Relaxed structures: P21/m MoTe2(001) on P-3m1 PtS2(0001)

1 cell of MoTe2(001) on 2 of PtS2(0001), with [010] along [11-20]; the film is strained by +1.7% and −2.7% in the plane and +1.0% along its normal. The learned potential PET-MAD placed the film on the substrate, for up to three pairs of terminations. DFT then relaxed up to 6 Å on each side of the interface, with the rest of the substrate held and the rest of the film rigid, and the same atoms of each slab alone.

The interface (4 Mo, 10 Pt, 20 S and 8 Te atoms), relaxed in r2SCAN+rVV10:
42
Lattice="3.5561 0 0 0 6.1594 0 0 0 50.4" pbc="T T F"
S 1.774 1.02 6.842
S 3.552 4.1 6.842
Pt 1.774 3.072 8.079
Pt 3.552 6.152 8.079
S 3.552 2.048 9.292
S 1.774 5.128 9.292
S 1.778 1.027 11.925
S 0 4.106 11.925
Pt 0 0 13.15
Pt 1.778 3.08 13.15
S 0 2.053 14.376
S 1.778 5.133 14.376
S 1.778 1.027 17.019
S 0 4.106 17.019
Pt 0 0 18.244
Pt 1.778 3.08 18.244
S 0 2.053 19.469
S 1.778 5.133 19.469
S 1.778 1.027 22.112
S 0 4.106 22.112
Pt 0 0 23.337
Pt 1.778 3.08 23.337
S 0 2.053 24.563
S 1.778 5.133 24.563
S 1.779 1.031 27.185
S 0.001 4.091 27.194
Pt 1.779 3.073 28.422
Pt 0.001 6.155 28.397
S 0.001 2.031 29.648
S 1.779 5.144 29.628
Te 0 4.159 32.524
Te 1.779 1.121 33.087
Mo 1.778 3.556 34.461
Mo 0.001 5.778 34.677
Te 0 2.053 36.035
Te 1.779 5.175 36.624
Te 1.773 2.362 39.641
Te 0.002 5.42 40.223
Mo 3.553 2.986 41.592
Mo 1.782 0.759 41.801
Te 1.782 4.48 43.202
Te 0.008 1.375 43.757

The strained slab of P21/m MoTe2(001) alone (4 Mo and 8 Te atoms), relaxed in r2SCAN+rVV10:
12
Lattice="3.5561 0 0 0 6.1594 0 0 0 25.6" pbc="T T F"
Te 0.011 4.249 7.171
Te 1.79 1.21 7.746
Mo 1.789 3.648 9.114
Mo 0.011 5.863 9.335
Te 0.011 2.142 10.686
Te 1.789 5.261 11.282
Te 1.786 2.461 14.24
Te 0.015 5.518 14.822
Mo 0.01 3.084 16.191
Mo 1.795 0.858 16.4
Te 1.795 4.578 17.801
Te 0.02 1.474 18.356

The interface (4 Mo, 10 Pt, 20 S and 8 Te atoms), relaxed in r2SCAN+rVV10:
42
Lattice="3.5561 0 0 0 6.1594 0 0 0 50.4" pbc="T T F"
S 1.774 1.02 6.837
S 3.552 4.1 6.837
Pt 1.774 3.072 8.074
Pt 3.552 6.152 8.074
S 3.552 2.048 9.287
S 1.774 5.128 9.287
S 1.778 1.027 11.92
S 0 4.106 11.92
Pt 0 0 13.145
Pt 1.778 3.08 13.145
S 0 2.053 14.37
S 1.778 5.133 14.37
S 1.778 1.027 17.014
S 0 4.106 17.014
Pt 0 0 18.239
Pt 1.778 3.08 18.239
S 0 2.053 19.464
S 1.778 5.133 19.464
S 1.778 1.027 22.107
S 0 4.106 22.107
Pt 0 0 23.332
Pt 1.778 3.08 23.332
S 0 2.053 24.557
S 1.778 5.133 24.557
S 1.778 1.009 27.187
S 0 4.11 27.177
Pt 1.778 3.074 28.39
Pt 3.556 6.151 28.416
S 0 2.063 29.622
S 1.778 5.109 29.642
Te 1.776 1.074 32.518
Te 3.554 4.195 33.081
Mo 3.554 0.47 34.454
Mo 1.776 2.692 34.671
Te 1.776 5.127 36.029
Te 3.554 2.089 36.618
Te 0 5.411 39.638
Te 1.772 2.296 40.219
Mo 1.776 6.023 41.595
Mo 0.002 3.797 41.799
Te 0.001 1.365 43.202
Te 1.78 4.415 43.754

The strained slab of P21/m MoTe2(001) alone (4 Mo and 8 Te atoms), relaxed in r2SCAN+rVV10:
12
Lattice="3.5561 0 0 0 6.1594 0 0 0 25.6" pbc="T T F"
Te 1.78 1.72 7.172
Te 0.002 4.836 7.746
Mo 0.002 1.117 9.114
Mo 1.78 3.332 9.338
Te 1.78 5.773 10.687
Te 0.002 2.718 11.283
Te 0.002 5.499 14.242
Te 1.774 2.384 14.823
Mo 1.778 6.112 16.199
Mo 0.004 3.885 16.403
Te 0.002 1.453 17.806
Te 1.781 4.503 18.358
